Relaxed point defects in PtAs (P-3m1)

Each is one defect in a periodic cell, named by the atoms that it adds and removes. Nearby atoms may have rearranged, and its site needn't be the most stable one. Unless it was free, the lattice is the bulk crystal's, which may come from another functional.

One interstitial Li atom (As36LiPt36), relaxed in r2SCAN with the lattice free:
73
Lattice="-5.7882 -10.0254 0 -5.7882 10.0254 0 0 -26.7344 -12.075" pbc="T T T"
Pt -7.733 -31.19 -11.256
Pt -3.867 -31.125 -11.287
Pt -5.745 -27.874 -11.287
Pt -1.99 -27.874 -11.287
Pt -3.867 -24.494 -11.256
Pt -5.79 -21.164 -11.256
Pt -5.78 -34.537 -11.234
Pt -9.656 -27.824 -11.234
Pt -7.743 -24.512 -11.234
As -5.813 -30.081 -10.308
As -7.631 -26.785 -10.342
As -3.867 -26.711 -10.308
As -5.805 -23.393 -10.313
As -1.93 -23.393 -10.313
As -9.656 -23.278 -10.342
As -7.71 -20.055 -10.308
As -3.867 -20.037 -10.313
As -5.892 -16.759 -10.342
Li -3.867 -15.59 -9.458
As -5.792 -23.385 -7.801
As -3.867 -20.052 -7.801
As -7.727 -20.045 -7.795
As -9.656 -16.706 -7.795
As -5.835 -16.726 -7.782
As -1.9 -16.726 -7.782
As -7.731 -13.359 -7.801
As -3.867 -13.319 -7.782
As -5.795 -10.02 -7.795
Pt -3.867 -15.59 -6.879
Pt -9.656 -12.249 -6.852
Pt -3.867 -8.907 -6.856
Pt -5.795 -18.946 -6.848
Pt -7.737 -15.582 -6.848
Pt -5.81 -12.243 -6.848
Pt -1.925 -12.243 -6.848
Pt -7.728 -8.92 -6.848
Pt -5.786 -5.556 -6.848
Pt -5.793 -21.162 -5.206
Pt -7.725 -17.818 -5.214
Pt -3.867 -17.81 -5.223
Pt -9.656 -14.472 -5.206
Pt -5.79 -14.48 -5.223
Pt -1.945 -14.48 -5.223
Pt -7.73 -11.137 -5.206
Pt -3.867 -11.136 -5.214
Pt -5.798 -7.792 -5.214
As -5.795 -16.703 -4.272
As -7.717 -13.368 -4.276
As -3.867 -13.365 -4.272
As -9.656 -10.01 -4.276
As -5.797 -10.021 -4.276
As -1.938 -10.021 -4.276
As -7.728 -6.678 -4.272
As -3.867 -6.679 -4.276
As -5.806 -3.342 -4.276
As -5.795 -10.019 -1.765
As -7.724 -6.68 -1.757
As -3.867 -6.681 -1.765
As -9.656 -3.334 -1.757
As -5.812 -3.346 -1.765
As -1.923 -3.346 -1.765
As -7.728 0.006 -1.765
As -3.867 0.022 -1.765
As -5.799 3.345 -1.757
Pt -3.867 -2.223 -0.87
Pt -5.796 -5.57 -0.813
Pt -7.73 -2.219 -0.813
Pt -9.656 1.119 -0.82
Pt -5.802 1.12 -0.813
Pt -1.933 1.12 -0.813
Pt -7.727 4.455 -0.813
Pt -3.867 4.46 -0.823
Pt -5.793 7.806 -0.813
